Relaxed structures: amorphous Si61Y39 oxynitride with 45% N

A learned potential made each cell by melting and quenching, and DFT then relaxed it at 0 K.

A cell of the glass, with its volume free (N28O34Si26Y16), relaxed in r2SCAN+rVV10:
104
Lattice="11.0942 0 0 0 11.0942 0 0 0 11.0942" pbc="T T T"
N 2.278 8.008 0.044
N 4.915 8.206 0.14
Si 6.453 7.488 0.154
Si 2.771 0.597 0.401
O 9.692 1.662 0.484
Y 1.883 4.211 0.503
N 0.115 9.611 0.511
Y 9.288 8.276 0.612
N 4.27 1.254 0.825
N 7.008 2.503 0.847
O 4.731 4.012 0.855
Y 8.605 4.844 0.894
Si 5.312 2.47 1.296
O 1.141 5.971 1.409
Si 8.496 1.867 1.563
Si 1.93 7.347 1.585
O 6.897 7.892 1.689
N 2.126 11.075 1.835
O 9.2 6.531 1.896
Si 0.836 9.984 2.04
O 8.207 0.352 2.142
O 3.362 6.877 2.383
Y 4.831 8.683 2.413
O 2.691 3.65 2.522
N 9.042 2.961 2.768
N 1.365 8.491 2.778
O 5.276 2.608 2.949
O 8.998 9.048 2.859
O 7.136 4.909 3.018
Y 4.842 5.201 2.982
O 10.836 10.917 2.992
Y 3.349 1.192 3.161
Si 9.219 10.582 3.198
Y 7.965 7.182 3.519
N 4.946 10.649 3.548
Si 8.223 4.006 3.852
N 5.641 7.223 3.936
O 0.825 4.887 3.975
Y 6.762 1.28 4.07
Si 2.204 3.919 4.062
O 9.201 5.285 4.395
Y 1.932 7.114 4.507
N 8.788 0.289 4.596
Y 10.709 1.877 4.594
N 1.938 2.392 4.741
N 3.368 5.019 4.73
O 7.75 3.119 5.107
Si 10.702 5.13 5.062
Si 4.652 10.584 5.195
Si 5.729 7.733 5.508
O 0.054 6.548 5.68
O 3.118 10.961 5.711
N 5.507 0.84 5.816
O 7.37 8.015 5.814
O 10.578 3.741 5.85
O 5.017 9.162 5.93
Si 9.189 10.986 6.215
Si 4.057 5.138 6.31
N 9.903 9.454 6.304
N 4.918 6.662 6.542
O 2.386 8.193 6.477
O 9.962 1.269 6.616
Y 3.255 2.001 6.552
N 4.72 3.691 6.808
Si 8.382 8.9 6.838
N 7.688 10.525 7.135
Si 6.298 0.495 7.27
Y 8.991 3.22 7.388
N 2.811 5.737 7.356
Si 3.524 7.308 7.365
O 7.183 4.613 7.546
O 6.844 2.046 7.645
Y 0.008 7.695 7.612
Si 6.013 3.522 7.836
O 8.871 7.767 7.878
Y 2.806 10.097 7.879
O 2.068 1.086 8.152
O 5.033 10.999 8.159
O 9.836 5.112 8.292
N 3.83 8.212 8.744
Si 2.346 5.231 8.895
Y 7.858 6.221 8.921
O 0.965 9.21 8.926
O 10.921 2.037 9.139
N 2.21 3.6 9.112
Si 1.478 2.139 9.246
N 0.983 6.154 9.288
N 5.718 3.426 9.553
N 8.474 3.105 9.698
Si 10.668 5.381 9.715
Y 5.904 9.956 9.9
O 6.879 0.747 9.98
N 3.701 5.701 10.115
Si 7.033 2.34 10.16
N 7.466 8.335 10.192
Si 9.981 2.678 10.323
Si 3.685 7.504 10.294
O 2.646 10.499 10.327
O 9.533 6.395 10.406
Si 5.167 4.78 10.508
Si 1.367 9.311 10.513
O 1.773 1.767 10.852
N 10.728 4.098 10.882
N 6.506 5.789 10.896

A cell of the glass, with its volume free (N26O33Si24Y16), relaxed in r2SCAN+rVV10:
99
Lattice="10.8056 0 0 0 10.8056 0 0 0 10.8056" pbc="T T T"
N 8.642 2.53 0.106
N 0.624 4.449 0.091
O 0.913 9.754 0.162
Si 0.683 0.599 0.395
O 2.178 1.216 0.62
Y 4.535 5.262 0.576
N 7.815 8.306 0.705
N 5.945 10.552 0.668
O 3.727 3.358 0.785
N 0.206 7.278 0.769
Si 0.982 5.783 1.172
Y 2.61 8.308 1.244
Si 6.331 9.002 1.309
O 8.434 4.87 1.354
O 5.145 7.829 1.489
O 10.462 0.924 1.578
Y 7.817 0.966 1.677
N 2.601 6.097 1.671
Y 10.25 3.257 1.823
Y 4.022 1.533 1.909
Y 9.164 6.905 2.041
O 3.677 10.047 2.064
O 6.169 2.397 2.238
O 5.717 5.152 2.516
O 0.082 5.347 2.489
O 6.805 9.482 2.85
O 1.318 2.904 3.086
O 8.869 2.252 3.171
Si 5.823 3.661 3.223
O 9.502 8.853 3.335
O 1.892 8.935 3.462
Si 3.179 9.928 3.588
O 4.286 3.311 3.738
Y 2.361 4.908 3.663
Y 5.461 7.077 3.696
N 2.949 0.764 4.016
Si 8.023 9.293 3.972
Si 1.452 1.785 4.245
Si 9.299 1.364 4.476
O 4.35 9.119 4.474
N 0.103 0.818 4.619
N 7.553 7.698 4.568
N 8.212 0.05 4.654
N 6.691 3.772 4.688
Y 0.26 9.345 4.839
O 1.041 5.941 4.876
N 4.055 5.937 5.015
Si 8.145 3.905 5.443
Si 3.197 1.12 5.748
N 2.046 2.428 5.729
N 9.085 2.567 5.754
Si 8.364 7.096 5.923
Y 4.795 3.807 5.981
N 8.547 5.387 6.135
Si 4.404 9.442 6.149
N 9.882 7.789 6.399
N 2.959 10.319 6.377
N 5.955 9.935 6.526
N 4.633 1.619 6.562
Y 0.149 5.614 6.594
Si 3.924 6.477 6.591
Y 7.241 1.101 6.693
O 4.214 8.032 6.951
O 7.318 7.484 7.247
O 0.247 10.034 7.242
Y 0.186 1.782 7.278
O 2.409 6.313 7.301
O 8.419 9.817 7.264
O 4.987 5.556 7.448
Si 6.938 9.087 7.529
O 6.624 3.323 7.596
Si 9.822 9.02 7.601
Si 4.023 1.376 8.154
O 8.89 1.499 8.208
O 0.364 3.799 8.225
Y 7.145 5.459 8.205
O 2.377 1.527 8.255
Y 2.193 10.061 8.536
O 0.466 6.173 8.847
O 4.411 2.813 8.935
Si 2.114 6.471 8.922
Si 6.05 2.94 9.123
N 4.276 10.786 9.083
N 6.798 9.353 9.19
O 6.471 1.353 9.286
N 9.738 8.635 9.297
Si 10.579 4.762 9.456
N 8.927 4.967 9.463
N 1.978 8.034 9.572
N 0.169 1.264 9.719
O 3.035 5.392 9.661
Si 9.268 1.39 9.783
Si 5.789 10.659 9.8
Y 2.237 3.032 10.02
N 6.434 4.22 10.152
Si 8.275 9.188 10.151
Si 0.357 8.293 10.256
O 8.656 10.778 10.497
Si 8.088 4.148 10.729

A cell of the glass, with its volume free (N26O33Si24Y16), relaxed in r2SCAN+rVV10:
99
Lattice="10.8893 0 0 0 10.8893 0 0 0 10.8893" pbc="T T T"
O 8.535 2.414 0.186
Si 7.562 8.757 0.208
N 8.934 5.679 0.469
Y 1.943 8.228 0.491
N 2.536 1.887 0.628
N 8.687 9.903 0.69
Si 10.033 2.265 0.797
Si 10.348 10.015 0.833
O 10.594 0.755 0.986
Y 3.338 3.979 1.243
O 0.837 6.248 1.255
N 5.562 5.358 1.483
Y 7.721 4.119 1.629
N 7.198 7.8 1.558
N 0.231 9.043 2.029
Si 3.126 1.195 2.061
N 6.747 0.816 2.214
N 9.831 3.14 2.201
Y 9.411 7.12 2.201
O 3.733 10.527 2.231
Y 5.812 9.62 2.301
N 4.332 2.434 2.445
Si 6.262 6.668 2.421
Si 1.191 5.753 2.802
N 1.666 4.093 2.981
O 2.53 6.721 3.012
Si 5.837 1.946 3.094
N 5.074 7.587 3.201
O 7.46 5.924 3.319
Si 10.789 3.861 3.418
O 2.23 1.212 3.478
Y 8.634 1.461 3.554
N 6.906 3.132 3.646
N 10.534 5.597 3.572
Si 10.817 9.392 3.694
O 10.262 0.039 3.824
Si 3.855 6.793 4.023
O 9.569 8.378 4.097
O 5.136 1.11 4.49
Y 3.321 3.082 4.594
Y 3.301 10.245 4.559
O 10.329 2.884 4.652
N 1.222 9.221 4.801
N 4.262 5.293 4.875
Y 6.74 4.749 5.199
Y 0.642 1.174 5.266
O 7.576 0.588 5.369
N 3.433 7.658 5.49
Si 6.008 0.275 5.64
Y 9.839 6.995 5.742
N 5.372 9.618 5.675
Si 1.819 8.051 5.94
N 1.085 6.521 5.955
N 2.806 0.911 6.208
O 8.718 5.186 6.217
N 1.903 3.432 6.339
Si 4.079 6.241 6.346
O 5.617 6.787 6.664
O 10.276 0.489 6.824
O 6.057 3.448 6.795
Si 1.467 5.077 6.831
Si 5.851 8.455 6.89
O 7.504 8.47 6.993
O 5.718 0.879 7.152
O 1.976 9.011 7.326
Y 8.333 1.167 7.388
Si 2.488 2.161 7.358
Si 9.459 4.545 7.555
N 3.094 5.551 7.575
O 9.924 8.328 7.67
O 9.045 3.038 7.754
Si 5.546 2.404 7.885
N 0.178 4.923 7.891
Y 3.591 10.472 7.987
O 3.95 2.514 8.144
Si 8.474 8.741 8.294
N 5.114 8.858 8.331
Y 0.268 10.119 8.278
N 1.712 1.355 8.711
O 8.52 10.329 8.736
O 8.869 5.466 8.792
O 6.418 2.068 9.193
Si 2.874 5.345 9.229
N 8.06 7.874 9.704
O 2.11 3.952 9.814
O 6.549 5.705 9.839
O 1.947 6.511 9.862
Si 8.095 6.187 9.995
Si 4.856 8.869 9.978
Si 1.693 2.293 10.122
O 3.367 9.56 10.141
O 4.179 4.999 10.158
Y 10.888 5.196 10.164
O 0.355 9.489 10.41
O 0.153 2.886 10.552
Y 7.209 0.74 10.798
Si 5.32 5.954 10.828
O 4.59 7.417 10.758
N 6.073 9.65 10.866

A cell of the glass, with its volume free (N28O32Si25Y16), relaxed in r2SCAN+rVV10:
101
Lattice="10.9122 0 0 0 10.9122 0 0 0 10.9122" pbc="T T T"
N 10.814 10.6 0.012
O 7.443 3.496 0.106
Si 0.028 4.472 0.23
Si 1.458 9.85 0.34
N 10.877 6.15 0.414
N 10.03 3.092 0.521
Y 6.166 5.161 0.798
N 8.703 9.243 0.944
Si 7.045 8.856 0.95
N 4.585 1.969 1.173
Si 8.55 3.304 1.296
O 1.244 4.137 1.455
O 7.001 7.267 1.459
Y 2.403 6.179 1.565
O 3.896 8.127 1.708
O 4.284 4.725 1.905
Y 9.253 6.926 1.978
N 8.315 4.801 2.138
N 1.591 9.953 2.091
O 6.34 9.61 2.19
O 7.997 2.039 2.275
Y 10.164 10.337 2.341
Si 4.295 3.14 2.409
Y 5.334 0.446 2.718
Si 2.875 8.925 2.78
O 0.289 1.873 2.938
Si 1.17 3.296 2.91
N 2.785 2.792 3.22
O 10.463 8.188 3.383
N 5.506 2.742 3.532
N 2.182 7.545 3.516
Y 2.072 0.634 3.693
Si 7.14 2.412 3.721
Y 5.935 7.898 3.707
N 3.754 10.028 3.802
Si 8.067 4.95 3.865
O 6.86 6 4.014
N 0.645 4.134 4.285
O 9.404 5.802 4.418
Si 0.814 7.865 4.415
N 7.035 0.849 4.512
O 7.553 9.049 4.51
N 8.165 3.426 4.583
N 9.738 10.843 4.577
Si 8.113 10.447 4.992
Y 10.086 2.335 5.088
O 4.022 5.524 5.232
Si 10.695 5.211 5.289
O 1.07 9.395 5.253
Y 2.99 3.715 5.419
O 1.448 1.593 5.618
N 0.551 6.707 5.726
O 5.102 7.962 5.735
Si 10.513 9.957 5.845
Si 6.582 1.047 6.203
Y 3.524 9.514 6.24
Si 4.338 6.65 6.321
O 9.646 8.756 6.391
N 5.117 0.272 6.637
N 7.917 0.028 6.725
N 10.229 4.318 6.72
N 10.639 0.216 7.111
Si 1.248 1.033 7.15
Si 1.61 6.475 7.125
N 3.009 7.358 7.119
N 6.409 2.384 7.222
O 3.745 2.838 7.264
N 1.924 4.795 7.279
O 5.279 5.908 7.508
Si 4.859 1.725 7.61
N 2.445 0.079 7.694
Y 9.335 7.125 7.667
Si 9.125 0.459 7.903
Si 0.546 3.991 7.86
O 7.088 7.91 7.974
O 0.906 2.359 8.057
O 7.795 5.522 8.431
O 9.139 1.944 8.484
Si 6.488 6.493 8.477
O 0.648 6.742 8.486
Y 6.389 9.932 8.465
O 4.21 9.424 8.676
Y 7.569 3.37 8.817
Y 3.587 4.658 8.917
Si 3.374 10.824 9.088
N 4.686 1.084 9.229
O 8.615 10.438 9.211
O 0.451 4.192 9.536
N 9.877 8.153 9.607
O 5.259 3.59 9.876
O 5.786 6.479 9.932
O 2.817 2.87 10.147
Si 0.376 7.343 10.074
Y 0.852 1.773 10.304
Y 4.027 8.04 10.382
Si 9.526 9.597 10.373
Si 4.343 2.292 10.462
O 3.22 6.02 10.515
O 6.18 9.163 10.535
N 2.581 10.881 10.547
N 1.646 8.223 10.761

A cell of the glass, with its volume free (N26O33Si24Y16), relaxed in r2SCAN+rVV10:
99
Lattice="10.8386 0 0 0 10.8386 0 0 0 10.8386" pbc="T T T"
Si 10.527 5.514 0.109
O 4.904 1.48 0.35
O 7.856 1.866 0.442
Si 2.29 4.113 0.351
Y 4.333 10.231 0.379
Y 0.998 0.889 0.631
Y 7.293 7.296 0.659
Si 3.816 6.666 0.776
O 0.422 9.372 0.758
O 10.034 4.214 1.015
N 10.153 6.823 1.095
N 2.845 8.069 1.054
O 3.246 5.142 1.268
N 5.27 6.784 1.536
N 1.597 3.168 1.552
N 8.606 8.963 1.621
Y 6.404 2.658 1.732
Si 10.223 8.436 1.651
O 2.805 0.298 1.927
Si 0.014 3.323 2.145
O 10.387 1.742 2.206
O 7.435 6.106 2.539
O 5.271 1.044 2.878
Si 5.823 6.15 3.016
Si 7.974 9.18 3.127
O 6.391 9.563 3.134
Si 3.709 0.62 3.255
Y 3.049 4.111 3.287
N 0.02 8.489 3.324
Y 9.475 6.155 3.383
Y 2.319 8.156 3.505
N 5.459 4.538 3.63
N 10.561 3.997 3.68
N 7.471 2.553 3.901
O 2.682 6.118 3.899
O 8.827 10.441 4.003
N 3.199 1.98 4.11
N 3.857 9.897 4.057
Si 5.255 8.921 4.209
N 5.357 7.243 4.293
Y 9.693 1.759 4.367
N 8.392 8.057 4.375
Si 6.743 3.906 4.632
Si 9.796 9.016 4.574
Y 6.557 0.701 4.698
O 8.017 5.167 4.812
Si 2.094 2.174 5.322
Si 0.214 4.446 5.269
N 0.777 1.107 5.423
O 10.793 6.044 5.474
N 1.775 3.864 5.583
O 5.851 9.397 5.682
Y 3.628 6.034 5.938
O 2.694 8.084 5.936
Y 6.915 7.466 6.145
O 10.228 9.19 6.093
Si 8.319 4.537 6.325
N 9.786 3.645 6.37
N 6.789 3.832 6.41
N 5.372 1.147 6.485
O 8.971 1.035 6.614
Y 3.683 10.04 6.626
N 2.787 1.662 6.936
Si 1.188 0.842 7.083
Si 4.361 2.393 7.109
O 4.056 3.995 7.06
O 5.338 6.465 7.211
Y 0.862 7.855 7.153
O 8.373 5.881 7.276
Si 9.641 2.274 7.49
O 1.464 10.136 7.478
O 2.119 5.905 7.818
O 7.308 8.748 7.993
Y 9.239 10.016 8.046
Si 5.827 0.83 8.149
N 0.335 1.887 8.104
Y 1.811 3.657 8.079
Y 5.924 4.802 8.418
O 9.669 7.821 8.45
N 5.184 2.327 8.64
N 4.92 10.236 8.587
Si 8.832 6.482 8.749
O 8.648 2.591 8.781
N 7.281 0.309 8.958
Si 6.409 9.567 9.07
Si 2.19 6.408 9.391
N 1.494 7.904 9.378
O 9.775 5.404 9.491
O 7.412 6.376 9.528
O 9.714 0.378 9.936
Si 8.389 1.339 9.887
N 3 3.166 9.999
O 3.755 6.36 9.953
Si 4.613 2.721 10.192
N 1.296 5.217 10.331
O 2.344 10.309 10.344
O 6.196 9.004 10.567
O 5.606 3.919 10.702
Si 1.771 8.812 10.744
